Relaxed crystal structures

TiPtSb (F-43m), relaxed in LDA:
{"group": "F-43m", "cell": {"a": 6.144}, "sites": [["Ti", "4a", 0, 0, 0], ["Sb", "4b", 0.5, 0.5, 0.5], ["Pt", "4c", 0.25, 0.25, 0.25]]}

CoTiTe (F-43m), relaxed in LDA:
{"group": "F-43m", "cell": {"a": 5.781}, "sites": [["Ti", "4a", 0, 0, 0], ["Te", "4b", 0.5, 0.5, 0.5], ["Co", "4c", 0.25, 0.25, 0.25]]}

TiGeTe (P4/nmm), relaxed in r2SCAN+rVV10:
{"group": "P4/nmm", "origin": 2, "cell": {"a": 3.633, "c": 9.433}, "sites": [["Ge", "2a", 0.75, 0.25, 0], ["Ti", "2c", 0.25, 0.25, 0.2154], ["Te", "2c", 0.25, 0.25, 0.6545]]}

TiNiSb (P63mc), relaxed in r2SCAN+rVV10:
{"group": "P6_3mc", "cell": {"a": 4.2, "c": 13.223}, "sites": [["Sb", "2a", 0, 0, 0], ["Sb", "2b", "1/3", "2/3", 0.2501], ["Ti", "2b", "1/3", "2/3", 0.6371], ["Ti", "2b", "1/3", "2/3", 0.8692], ["Ni", "2a", 0, 0, 0.1887], ["Ni", "2b", "1/3", "2/3", 0.4406]]}

TiCuSn (P63mc), relaxed in r2SCAN+rVV10:
{"group": "P6_3mc", "cell": {"a": 4.292, "c": 13.214}, "sites": [["Sn", "2a", 0, 0, 0], ["Sn", "2b", "1/3", "2/3", 0.2469], ["Ti", "2b", "1/3", "2/3", 0.6349], ["Ti", "2b", "1/3", "2/3", 0.8641], ["Cu", "2a", 0, 0, 0.1988], ["Cu", "2b", "1/3", "2/3", 0.4402]]}

TiNiSb (F-43m), relaxed in LDA:
{"group": "F-43m", "cell": {"a": 5.816}, "sites": [["Ti", "4a", 0, 0, 0], ["Sb", "4b", 0.5, 0.5, 0.5], ["Ni", "4c", 0.25, 0.25, 0.25]]}
